Relaxed point defects in Nb2O5 (C2/m)

Each is one defect in a periodic cell, named by the atoms that it adds and removes. Nearby atoms may have rearranged, and its site needn't be the most stable one. Unless it was free, the lattice is the bulk crystal's, which may come from another functional.

Nb in place of one O atom (Nb49O119, charge +5), loosely relaxed in r2SCAN:
168
Lattice="0 11.399 0 -14.3758 5.6995 0.057 4.2553 5.6995 14.4788" pbc="T T T"
O -1.676 3.859 0.038
O -5.78 7.478 0.046
O -1.795 7.795 0.023
O -12.686 9.556 0.049
O -5.746 11.478 0.037
O -6.071 3.824 0.053
O -8.157 5.742 0.133
O -8.366 9.456 0.09
O -8.222 13.274 0.114
Nb -1.791 11.526 1.743
O -3.936 3.913 1.782
O -10.384 5.82 1.809
Nb -5.786 7.67 1.847
Nb -5.725 3.891 1.906
Nb -1.873 3.884 1.886
Nb -1.884 7.692 1.85
O -6.345 9.531 1.925
Nb -5.874 11.486 1.853
Nb -12.548 13.443 1.949
O -10.422 13.381 1.874
Nb -12.476 17.228 1.905
Nb -8.604 5.755 1.999
Nb -8.618 9.543 1.975
Nb -12.518 9.633 1.957
O -10.415 9.597 1.994
Nb -8.639 13.387 1.978
O -12.281 7.694 2.103
O -3.93 8.272 2.09
O -7.971 11.442 2.105
O -12.314 11.507 2.097
O -12.249 15.299 2.131
O -2.17 5.876 2.164
O -7.934 7.636 2.165
O -6.188 13.334 2.182
O -2.157 13.332 2.155
O -8.03 15.251 2.155
O -0.043 3.911 2.327
O -6.155 5.796 2.287
O -0.065 7.783 2.338
O -3.916 11.193 2.315
O -0.004 11.521 2.293
O -2.029 9.717 2.574
Nb -3.809 9.723 3.672
O -8.545 5.733 4.042
O -5.682 10.94 3.96
O -8.488 13.242 4.026
O -5.606 15.154 4.005
O -12.133 17.166 4.028
O -2.296 3.845 4.054
O -8.458 9.49 4.053
O -12.323 9.552 4.082
O -12.232 13.333 4.057
O -5.292 8.163 4.158
O -2.609 8.034 4.291
O -0.072 11.314 5.482
O -0.075 7.489 5.73
O -6.273 5.721 5.8
Nb -1.886 11.249 5.841
Nb -5.829 11.286 5.802
O -6.234 13.188 5.848
Nb -12.461 13.301 5.822
Nb -8.618 13.264 5.843
Nb -1.984 15.126 5.79
Nb -5.793 15.153 5.779
Nb -12.433 17.089 5.777
O -0.096 3.719 5.932
Nb -5.786 7.598 5.884
Nb -1.924 7.556 5.938
Nb -12.513 9.488 5.85
Nb -8.659 9.455 5.86
O -3.984 10.897 5.936
Nb -8.618 17.063 5.86
O -10.44 9.43 6.112
O -6.434 9.459 6.147
O -10.393 13.306 6.112
O -10.393 17.006 6.144
O -8.06 7.559 6.231
O -8.072 11.366 6.221
O -7.983 15.163 6.162
O -2.065 13.139 6.301
O -2.017 5.648 6.428
O -12.314 11.385 6.399
O -4.028 15.144 6.433
O -12.399 15.185 6.368
O -12.355 18.955 6.377
O -4.043 7.595 6.551
O -1.812 9.439 6.583
O -6.032 11.357 8.032
O -8.106 13.277 8.034
O -8.131 17.062 8.048
O 2.148 3.772 8.118
O -6.122 7.553 8.122
O 2.129 7.596 8.082
O -8.204 9.474 8.117
O 2.141 11.364 8.083
O -6.105 15.168 8.081
O -2.182 11.328 8.225
O -2.056 7.537 8.291
O 0.208 13.197 8.349
O -2.102 15.112 8.259
O 0.24 5.647 8.386
O 0.245 9.492 8.499
O -3.84 13.21 8.514
Nb 2.358 5.7 8.592
O -3.82 9.439 8.643
O -10.085 11.416 8.62
Nb -1.561 13.225 8.647
Nb 2.318 13.266 8.631
O -10.09 15.153 8.586
O -3.815 17.041 8.58
O -10.123 18.924 8.608
Nb -1.527 5.61 8.665
Nb 2.346 9.493 8.665
Nb -8.17 11.387 8.7
Nb -4.344 15.136 8.746
Nb -8.181 15.178 8.714
Nb -8.215 18.97 8.727
Nb -4.359 7.529 8.81
Nb -1.527 9.443 8.763
Nb -4.343 11.331 8.877
O 2.125 5.774 10.385
O -7.775 11.441 10.424
O 2.115 13.258 10.422
O -7.856 15.222 10.448
O 2.168 9.523 10.455
O -1.685 13.234 10.456
O -4.434 15.125 10.539
O -1.682 17.017 10.479
O -7.859 18.98 10.457
O -4.494 7.529 10.599
O -1.711 9.506 10.558
O -4.586 11.399 10.629
O -10.083 11.393 12.162
O -10.109 15.239 12.214
O -10.11 19.054 12.22
O -7.984 9.538 12.317
Nb 2.437 5.729 12.387
O -2.062 7.594 12.434
O -2.067 11.393 12.439
O -8.042 13.334 12.355
O 2.104 15.233 12.388
O -8.048 17.149 12.386
O 2.181 7.624 12.545
O -3.86 9.498 12.513
Nb 2.414 9.538 12.542
O -3.803 13.293 12.503
Nb -1.498 13.289 12.5
O 0.279 13.314 12.473
Nb 2.416 13.344 12.47
O -2.034 15.187 12.509
O -3.803 17.082 12.519
Nb -1.481 17.109 12.498
O 0.295 17.157 12.451
Nb -1.502 9.5 12.622
O 0.288 9.509 12.603
O 2.144 11.445 12.561
Nb -8.192 11.464 12.609
Nb -8.234 15.271 12.633
Nb -8.213 19.075 12.639
O -6.166 15.224 12.72
Nb -4.37 15.198 12.668
Nb -4.362 18.996 12.72
Nb -4.352 11.404 12.768
O -6.151 11.436 12.927
O -6.159 18.995 12.861
O 2.496 17.016 14.42
O -8.489 11.445 14.499
O -8.498 19.11 14.527

Nb in place of one O atom (Nb49O119, charge +7), loosely relaxed in r2SCAN:
168
Lattice="0 11.399 0 -14.3758 5.6995 0.057 4.2553 5.6995 14.4788" pbc="T T T"
O -1.63 3.64 0.03
O -6.057 3.84 0.029
O -1.906 11.222 0.016
O -1.889 7.902 0.108
O -12.719 9.539 0.066
O -8.241 9.48 0.131
O -8.243 13.283 0.139
O -12.757 13.412 0.07
O -8.145 5.787 0.185
Nb -6.063 11.572 1.68
Nb -1.858 3.747 1.834
O -3.918 3.805 1.761
Nb -5.819 7.607 1.775
Nb -1.865 11.472 1.826
Nb -5.705 3.878 1.869
O -10.417 5.849 1.855
O -2.129 5.751 1.925
Nb -1.922 7.547 1.941
O -10.442 9.508 1.932
O -10.474 13.372 1.893
Nb -12.518 17.194 1.904
Nb -8.645 5.762 2.028
Nb -8.667 9.525 1.993
Nb -12.562 9.609 1.97
Nb -12.592 13.435 1.963
Nb -8.702 13.426 1.992
O -12.392 7.658 2.148
O -7.862 7.663 2.131
O -3.906 8.293 2.053
O -6.095 9.572 2.09
O -4.116 11.263 2.077
O -8.063 11.429 2.077
O -12.38 11.49 2.111
O -6.254 13.381 2.159
O -12.239 15.279 2.158
O -8.071 15.286 2.163
O -6.062 5.789 2.286
O -0.07 11.339 2.257
O -2.159 13.23 2.301
O -0.061 3.85 2.377
O -0.13 7.879 2.356
O -2.313 10.017 3.223
Nb -4.24 9.791 3.373
O -5.894 11.142 3.935
O -2.297 3.897 4.03
O -8.477 5.828 4.049
O -8.45 9.486 4.042
O -8.466 13.25 4.016
O -5.593 15.167 3.993
O -12.213 17.14 4.049
O -2.396 7.538 4.102
O -5.311 8.177 4.143
O -12.269 9.553 4.099
O -12.266 13.309 4.077
O -3.846 10.869 5.322
O -0.141 11.302 5.537
Nb -1.963 3.747 5.758
O -6.236 5.758 5.802
Nb -1.907 7.495 5.828
O -0.038 7.496 5.844
Nb -5.799 11.357 5.762
Nb -12.443 13.282 5.85
Nb -8.591 13.301 5.84
Nb -5.753 15.203 5.768
Nb -12.404 17.087 5.808
O -0.076 3.712 5.914
Nb -5.739 7.624 5.916
Nb -12.482 9.482 5.864
Nb -8.615 9.484 5.866
O -6.182 13.228 5.885
Nb -8.588 17.102 5.869
Nb -1.899 11.254 5.965
O -10.387 9.45 6.128
O -6.33 9.519 6.124
O -10.36 13.307 6.108
O -7.956 15.199 6.133
O -10.374 17.038 6.107
O -8.009 7.598 6.238
O -7.984 11.398 6.18
O -2.077 13.162 6.319
O -12.28 11.373 6.428
O -12.357 15.188 6.391
O -3.994 15.159 6.426
O -12.339 18.954 6.385
O -1.985 5.631 6.466
O -3.975 7.583 6.514
O -1.894 9.382 6.51
O -2.041 11.327 8.047
O -5.946 11.386 8.003
O -8.078 13.298 8.025
O -8.085 17.086 8.039
O -6.06 7.6 8.089
O 2.196 7.59 8.11
O -8.138 9.505 8.098
O 2.164 11.369 8.101
O -6.075 15.172 8.081
O 2.198 3.764 8.161
O -2.083 15.116 8.261
O 0.283 5.661 8.409
O -2.068 7.534 8.381
O 0.26 13.248 8.377
O 0.28 9.449 8.456
O -3.792 13.187 8.533
Nb -1.488 5.618 8.61
Nb 2.393 5.686 8.64
O -3.778 9.5 8.608
O -10.04 11.419 8.636
Nb -1.512 13.256 8.602
O -10.053 15.184 8.599
O -3.826 17.045 8.592
O -10.069 18.944 8.611
Nb -1.487 9.416 8.72
Nb 2.391 9.489 8.659
Nb -8.146 11.41 8.703
Nb 2.369 13.256 8.697
Nb -8.137 15.2 8.726
Nb -8.172 18.997 8.729
Nb -4.299 7.55 8.82
Nb -4.323 15.14 8.771
Nb -4.34 11.351 8.965
O 2.165 5.755 10.428
O -7.757 11.447 10.43
O -1.715 13.143 10.406
O -1.715 16.961 10.422
O 2.166 9.541 10.458
O -1.699 9.632 10.503
O 2.177 13.179 10.477
O -7.814 15.235 10.458
O -7.842 18.989 10.464
O -4.494 7.587 10.596
O -4.453 15.111 10.559
O -4.694 11.401 10.695
O -10.107 15.232 12.206
O -2.081 7.614 12.349
O -7.996 9.536 12.316
O -10.109 11.381 12.258
O -8.042 13.334 12.345
O -10.141 19.051 12.297
O 0.265 13.249 12.425
Nb -1.516 13.275 12.415
O 2.06 15.213 12.378
O -8.052 17.146 12.398
Nb -1.511 17.109 12.374
O 0.263 17.156 12.45
Nb 2.405 5.741 12.461
O -3.879 9.506 12.547
Nb 2.412 9.556 12.493
O -2.102 11.395 12.457
O -3.818 13.291 12.524
O -2.041 15.172 12.45
O -3.835 17.088 12.494
O 2.161 7.607 12.568
Nb -1.512 9.501 12.576
O 0.275 9.508 12.562
Nb -8.204 11.478 12.606
Nb 2.381 13.37 12.588
Nb -8.235 15.284 12.648
Nb -8.244 19.09 12.643
Nb -4.367 15.195 12.706
Nb -4.386 18.998 12.732
Nb -4.378 11.402 12.822
O 2.172 11.417 12.77
O -6.157 15.207 12.825
O -6.175 18.991 12.873
O -6.171 11.428 13.01
O -1.701 17.192 14.381
O -8.489 11.443 14.512
O -1.537 13.218 14.476

Nb in place of one O atom (Nb49O119, charge -1), loosely relaxed in r2SCAN:
168
Lattice="0 11.399 0 -14.3758 5.6995 0.057 4.2553 5.6995 14.4788" pbc="T T T"
O -1.655 3.814 0.009
O -1.655 7.581 0.008
O -12.696 5.698 0.054
O -8.258 5.699 0.053
O -12.727 9.514 0.065
O -12.724 13.287 0.064
O -3.935 3.748 1.789
O -3.936 7.646 1.786
O -3.899 11.4 1.781
Nb -5.734 3.792 1.893
Nb -1.865 3.8 1.898
O -10.399 5.697 1.874
Nb -5.734 7.605 1.891
Nb -1.865 7.588 1.897
Nb -8.624 9.423 1.915
O -10.417 9.458 1.876
O -8.092 11.399 1.856
Nb -5.702 11.397 1.86
Nb -1.845 11.393 1.89
O -10.416 13.336 1.877
Nb -8.624 13.374 1.916
Nb -8.601 5.699 1.957
Nb -12.524 9.511 1.989
Nb -12.524 13.298 1.989
Nb -12.502 17.104 1.973
O -2.014 1.901 2.148
O -6.213 5.698 2.103
O -12.277 7.607 2.128
O -8.01 7.567 2.103
O -6.303 9.519 2.077
O -2.018 9.491 2.149
O -12.204 11.399 2.129
O -6.302 13.276 2.077
O -12.275 15.191 2.13
O -8.009 15.23 2.104
O -2.115 5.696 2.157
O 0.015 11.395 2.334
O -0.003 3.852 2.364
O -0.003 7.544 2.36
O -8.501 5.699 4.013
O -5.702 7.672 4.001
O -8.515 9.512 4.009
Nb -7.807 11.4 4.014
O -5.766 11.395 4.02
O -8.514 13.288 4.01
O -5.701 15.122 4.002
O -2.295 3.789 4.072
O -2.294 7.603 4.071
O -12.211 9.503 4.092
O -2.285 11.396 4.052
O -12.214 13.293 4.091
O -12.249 17.099 4.092
Nb -1.943 3.793 5.81
Nb -5.85 7.605 5.8
Nb -1.944 7.602 5.81
Nb -2.018 11.396 5.805
Nb -5.85 15.189 5.801
Nb -8.615 17.098 5.836
O -0.033 3.793 5.867
O -0.035 7.604 5.869
Nb -12.442 9.508 5.87
O -0.039 11.405 5.932
Nb -12.443 13.292 5.869
Nb -12.499 17.1 5.869
O -6.31 5.698 5.965
Nb -5.952 11.396 6.026
O -6.339 9.484 6.138
Nb -8.572 9.687 6.054
Nb -8.572 13.111 6.055
O -6.34 13.312 6.139
O -10.388 17.098 6.136
O -8.041 7.602 6.213
O -10.383 9.751 6.156
O -10.383 13.05 6.153
O -8.041 15.196 6.215
O -1.977 5.698 6.442
O -4.051 7.603 6.42
O -1.96 9.495 6.445
O -3.963 11.41 6.434
O -1.957 13.303 6.448
O -12.252 15.185 6.403
O -4.051 15.195 6.422
O -12.249 19.014 6.404
O -12.421 11.4 6.453
O 2.178 3.804 8.14
O -6.12 7.591 8.135
O 2.178 7.598 8.139
O 2.15 11.4 8.125
O -6.121 15.208 8.135
O -8.153 17.099 8.092
O -8.17 9.514 8.154
O -6.096 11.399 8.203
O -8.171 13.285 8.154
O -2.089 7.599 8.295
O -2.049 11.4 8.344
O -2.088 15.201 8.297
O 0.236 5.702 8.432
O 0.268 9.475 8.378
O 0.27 13.327 8.378
O -3.815 17.101 8.538
O -3.786 9.495 8.564
O -3.785 13.308 8.569
O -10.095 15.2 8.622
O -10.095 19.001 8.621
Nb -1.542 5.7 8.678
Nb 2.312 5.701 8.684
Nb -4.332 7.602 8.719
Nb -1.505 9.493 8.684
Nb 2.34 9.502 8.666
Nb -4.287 11.402 8.739
Nb -1.504 13.306 8.683
Nb 2.341 13.298 8.666
Nb -8.188 15.216 8.717
Nb -4.333 15.201 8.72
Nb -8.187 18.982 8.717
O -10.107 11.401 8.802
Nb -8.218 11.4 8.806
O 2.128 9.506 10.445
O 2.129 13.294 10.445
O 2.073 5.702 10.456
O -4.452 7.588 10.515
O -1.597 9.477 10.493
O -7.72 11.401 10.535
O -4.41 11.399 10.533
O -1.595 13.316 10.492
O -7.869 15.216 10.46
O -4.454 15.216 10.516
O -1.683 17.098 10.486
O -7.87 18.98 10.46
O -10.105 11.4 12.18
O -10.116 15.22 12.204
O -10.116 18.979 12.205
O -2.074 7.596 12.405
O 2.159 7.602 12.422
O -3.82 9.512 12.401
O -2.035 11.399 12.413
O 2.113 11.398 12.416
O -8.061 13.308 12.399
O -3.821 13.288 12.4
O -2.075 15.202 12.401
O 2.158 15.194 12.42
O -8.037 17.099 12.392
O -8.061 20.891 12.396
O -3.852 17.1 12.496
Nb 2.41 5.693 12.555
Nb -1.511 9.496 12.587
O 0.289 9.48 12.62
Nb 2.398 9.497 12.562
Nb -8.232 11.402 12.632
Nb -1.511 13.304 12.585
O 0.289 13.322 12.621
Nb 2.399 13.288 12.561
Nb -4.372 15.19 12.633
Nb -1.506 17.099 12.56
O 0.294 17.101 12.567
Nb -4.371 19.01 12.634
Nb -4.355 11.401 12.663
Nb -8.248 15.207 12.657
O -6.178 15.192 12.733
Nb -8.247 18.996 12.656
O -6.177 19.007 12.731
O -6.154 11.4 12.804
O -1.788 9.488 14.486
O -1.79 13.309 14.484
O -4.062 15.066 14.494
O -1.732 17.094 14.458
O 2.603 17.095 14.473
O -4.064 19.132 14.495

Nb in place of one O atom (Nb49O119, charge +2, atomic moments summing to 0.8 μB), loosely relaxed in r2SCAN:
168
Lattice="0 11.399 0 -14.3758 5.6995 0.057 4.2553 5.6995 14.4788" pbc="T T T"
O -8.287 9.37 0.134
O -12.753 9.528 0.073
O -12.752 13.273 0.073
O -8.287 13.429 0.135
Nb -5.708 3.703 1.732
O -3.923 3.707 1.673
Nb -5.708 7.695 1.731
O -3.923 7.69 1.674
Nb -8.639 5.699 1.825
O -3.969 11.399 1.761
Nb -1.84 3.801 1.868
Nb -1.84 7.591 1.867
O -10.391 9.433 1.945
Nb -5.76 11.398 1.852
Nb -1.89 11.396 1.87
O -10.391 13.364 1.945
O -6.187 5.699 1.956
Nb -12.52 9.517 1.989
Nb -8.61 9.475 2.034
Nb -12.52 13.295 1.989
Nb -8.61 13.321 2.035
Nb -12.533 17.106 1.972
O -2.045 1.906 2.148
O -10.411 5.699 2.098
O -2.158 5.698 2.085
O -12.28 7.61 2.095
O -6.292 9.507 2.121
O -2.045 9.491 2.147
O -12.158 11.4 2.106
O -8.114 11.399 2.122
O -6.292 13.29 2.121
O -12.28 15.19 2.097
O -7.985 7.512 2.311
O -0.025 11.399 2.25
O -7.986 15.286 2.309
O -0.001 3.872 2.369
O -0.001 7.526 2.37
O -2.321 3.83 4.046
Nb -6.588 5.7 4.01
O -5.618 7.472 3.978
O -2.32 7.569 4.045
O -5.673 11.398 3.978
O -5.618 15.327 3.977
O -12.243 9.506 4.097
O -8.494 9.476 4.087
O -2.282 11.398 4.051
O -12.243 13.292 4.097
O -8.494 13.325 4.087
O -12.424 17.1 4.063
O -10.344 17.097 5.697
Nb -1.971 3.809 5.78
Nb -1.97 7.589 5.78
Nb -5.812 11.399 5.766
Nb -1.955 11.399 5.79
Nb -12.486 17.099 5.845
O -0.061 3.787 5.881
Nb -5.819 7.642 5.929
O -0.061 7.611 5.881
Nb -12.499 9.498 5.865
Nb -8.647 9.51 5.904
O -6.342 9.51 5.946
O -0.057 11.397 5.942
Nb -12.498 13.301 5.865
Nb -8.647 13.29 5.904
O -6.342 13.288 5.946
Nb -5.82 15.157 5.927
Nb -8.58 17.099 6.037
O -6.248 5.7 6.191
O -10.413 9.533 6.168
O -8.052 11.4 6.238
O -10.413 13.266 6.169
O -8.081 7.619 6.325
O -8.08 15.181 6.326
O -1.982 5.7 6.442
O -4.021 7.581 6.417
O -1.997 9.491 6.424
O -12.329 11.4 6.414
O -4.036 11.398 6.404
O -1.998 13.306 6.424
O -12.264 15.205 6.39
O -4.022 15.219 6.416
O -12.264 18.993 6.39
O 2.166 3.792 8.127
O 2.167 7.608 8.127
O -6.078 7.673 8.135
O -8.137 9.51 8.115
O -6.105 11.4 8.087
O 2.259 11.4 8.066
O -8.138 13.289 8.115
O -6.079 15.126 8.135
O -8.074 17.099 8.139
O -2.093 7.6 8.312
O -2.086 11.398 8.268
O -2.093 15.197 8.312
O 0.255 5.701 8.401
O 0.277 9.531 8.359
O 0.277 13.27 8.358
O -3.797 9.501 8.557
Nb -1.498 9.502 8.618
O -10.078 11.401 8.645
O -3.797 13.297 8.557
Nb -1.498 13.295 8.618
O -3.827 17.099 8.579
Nb -1.516 5.699 8.672
Nb 2.352 5.699 8.657
Nb 2.365 9.503 8.657
Nb -4.326 11.399 8.69
Nb 2.364 13.295 8.657
O -10.054 15.219 8.656
O -10.054 18.982 8.657
Nb -4.3 7.606 8.81
Nb -8.171 11.399 8.75
Nb -8.155 15.171 8.779
Nb -4.3 15.193 8.809
Nb -8.156 19.026 8.779
O 2.113 5.7 10.427
O -1.627 9.501 10.441
O 2.119 9.532 10.424
O -1.626 13.292 10.441
O 2.118 13.266 10.424
O -7.827 11.399 10.483
O -4.469 11.4 10.49
O -7.789 15.172 10.505
O -1.668 17.097 10.485
O -7.789 19.024 10.505
O -4.477 7.595 10.586
O -4.477 15.205 10.585
O -10.131 11.4 12.21
O -10.111 15.223 12.172
O -10.111 18.972 12.172
O -2.092 7.597 12.398
O 2.133 7.605 12.382
O -3.851 9.505 12.421
O -2.063 11.398 12.387
O 2.108 11.397 12.436
O -8.067 13.308 12.409
O -3.851 13.293 12.42
O -2.092 15.199 12.397
O 2.134 15.191 12.382
O -8.022 17.099 12.383
O -8.069 20.891 12.408
Nb 2.373 5.691 12.538
Nb -1.509 9.495 12.469
Nb 2.413 9.494 12.546
Nb -4.396 11.399 12.542
Nb -1.509 13.302 12.469
Nb 2.413 13.288 12.546
O -3.884 17.099 12.545
O 0.275 9.484 12.596
Nb -8.269 11.402 12.638
O 0.275 13.316 12.597
Nb -1.535 17.098 12.554
O 0.255 17.1 12.601
O -6.178 11.398 12.7
Nb -8.255 15.208 12.673
Nb -4.379 15.187 12.741
Nb -8.255 18.995 12.673
Nb -4.379 19.012 12.742
O -6.174 15.184 12.842
O -6.174 19.013 12.843
O -1.845 9.47 14.411
O -1.845 13.325 14.411
O 2.641 9.481 14.465
O -8.388 11.399 14.526
O -4.085 11.401 14.481
O 2.642 13.313 14.465
O -1.845 17.097 14.473
O 2.518 17.098 14.458

Nb in place of one O atom (Nb49O119, charge +4, atomic moments summing to 0.9 μB), loosely relaxed in r2SCAN:
168
Lattice="0 11.399 0 -14.3758 5.6995 0.057 4.2553 5.6995 14.4788" pbc="T T T"
O -6.032 3.782 0.027
O -1.641 3.797 0.015
O -8.202 5.701 0.1
O -1.76 7.904 0.088
O -12.705 9.542 0.054
O -8.317 9.502 0.081
O -8.247 13.266 0.089
O -12.748 13.397 0.068
Nb -1.744 11.501 1.728
Nb -1.832 3.84 1.846
O -3.902 3.86 1.803
O -10.366 5.831 1.816
Nb -5.853 11.469 1.828
Nb -5.708 3.853 1.888
Nb -5.748 7.649 1.877
Nb -1.899 7.65 1.949
O -3.934 7.885 1.87
O -10.413 9.567 1.946
O -10.417 13.301 1.887
Nb -12.424 17.195 1.906
Nb -8.575 5.739 1.98
Nb -8.61 9.518 1.965
O -6.279 9.53 2.013
Nb -12.507 9.623 1.965
Nb -12.551 13.444 1.972
Nb -8.631 13.353 1.966
O -1.982 1.897 2.145
O -2 5.825 2.06
O -12.341 7.662 2.115
O -7.951 11.422 2.111
O -12.359 11.496 2.115
O -8.046 15.22 2.139
O -12.14 15.273 2.146
O -6.222 5.732 2.154
O -8.005 7.631 2.155
O -6.232 13.326 2.172
O 0.026 11.32 2.261
O -3.899 11.451 2.267
O -0.016 3.879 2.352
O -0.061 7.915 2.363
O -2.191 9.766 2.749
Nb -3.594 10.375 3.947
O -2.286 3.857 4.032
O -8.521 5.694 4.042
O -5.614 7.716 4.035
O -5.596 11.055 4.012
O -8.512 13.234 4.032
O -5.625 15.183 4.004
O -12.108 17.157 4.03
O -2.444 7.677 4.134
O -12.267 9.537 4.088
O -8.494 9.524 4.05
O -12.261 13.316 4.077
O -0.019 11.343 5.51
Nb -1.972 3.774 5.772
O -0.066 7.506 5.839
Nb -5.814 7.564 5.823
Nb -12.484 13.299 5.846
Nb -8.637 13.269 5.844
Nb -5.793 15.162 5.784
Nb -12.38 17.1 5.787
O -0.075 3.774 5.898
O -6.311 5.669 5.939
Nb -1.951 7.546 5.857
Nb -8.651 9.45 5.858
Nb -12.498 9.484 5.855
Nb -5.879 11.328 5.869
Nb -1.805 11.358 5.928
O -6.284 13.216 5.866
Nb -8.594 17.055 5.856
O -3.992 11.094 6.043
O -10.424 9.439 6.148
O -6.395 9.45 6.053
O -10.406 13.299 6.129
O -8.06 7.557 6.221
O -8.07 11.365 6.24
O -8.011 15.153 6.188
O -10.37 17.028 6.17
O -12.296 11.382 6.415
O -2.013 13.244 6.36
O -4.023 15.149 6.421
O -12.357 15.197 6.375
O -12.342 18.966 6.381
O -2.023 5.656 6.452
O -4.043 7.626 6.46
O -1.907 9.447 6.46
O -6.046 11.366 8.041
O 2.139 3.774 8.148
O -6.129 7.562 8.132
O 2.131 7.601 8.088
O -8.176 9.476 8.104
O 2.141 11.376 8.099
O -8.13 13.269 8.053
O -6.11 15.139 8.091
O -8.145 17.059 8.078
O -2.142 11.355 8.195
O -2.094 7.557 8.304
O -2.107 15.147 8.298
O 0.233 5.667 8.382
O 0.234 9.491 8.41
O 0.221 13.23 8.376
O -3.821 13.23 8.513
Nb 2.34 5.697 8.593
O -3.815 9.469 8.586
O -10.098 11.398 8.642
O -10.102 15.153 8.623
O -3.841 17.059 8.554
O -10.118 18.951 8.622
Nb -1.537 5.648 8.651
Nb -1.536 9.445 8.711
Nb 2.337 9.5 8.653
Nb -8.192 11.38 8.709
Nb -1.55 13.269 8.687
Nb 2.315 13.267 8.693
Nb -8.184 15.174 8.724
Nb -4.345 15.156 8.744
Nb -8.213 18.969 8.736
Nb -4.363 7.553 8.776
Nb -4.325 11.351 8.835
O 2.1 5.807 10.386
O 2.117 9.533 10.447
O -7.788 11.426 10.432
O -1.674 9.513 10.507
O -1.676 13.24 10.483
O 2.127 13.219 10.471
O -4.452 15.148 10.535
O -7.841 15.212 10.456
O -1.693 17.055 10.465
O -7.877 18.982 10.47
O -4.488 7.563 10.565
O -4.551 11.392 10.587
O -10.099 11.403 12.171
O -10.115 15.239 12.178
O -8.017 9.525 12.327
O 2.088 15.236 12.326
O -10.135 19.049 12.263
Nb 2.416 5.745 12.377
O -2.069 7.598 12.41
O -2.079 11.389 12.418
O -8.056 13.327 12.363
O -8.056 17.137 12.395
O -3.854 9.496 12.479
Nb 2.406 9.558 12.503
O -3.831 13.296 12.477
O -2.051 15.199 12.458
O -3.821 17.091 12.484
Nb -1.499 17.11 12.471
O 0.279 17.152 12.457
O 2.17 7.626 12.565
Nb -1.507 9.503 12.593
O 0.285 9.522 12.572
Nb -8.201 11.441 12.606
O 2.159 11.447 12.642
Nb -1.514 13.293 12.576
O 0.275 13.302 12.563
Nb 2.389 13.378 12.601
Nb -8.242 15.251 12.64
Nb -4.354 11.401 12.733
Nb -4.373 15.201 12.666
Nb -4.377 18.999 12.694
Nb -8.247 19.053 12.651
O -6.17 15.217 12.751
O -6.173 19.005 12.829
O -6.156 11.424 12.858
O 2.467 16.947 14.409
O -8.457 11.42 14.498
O -1.742 13.239 14.496
O -1.525 17.161 14.497
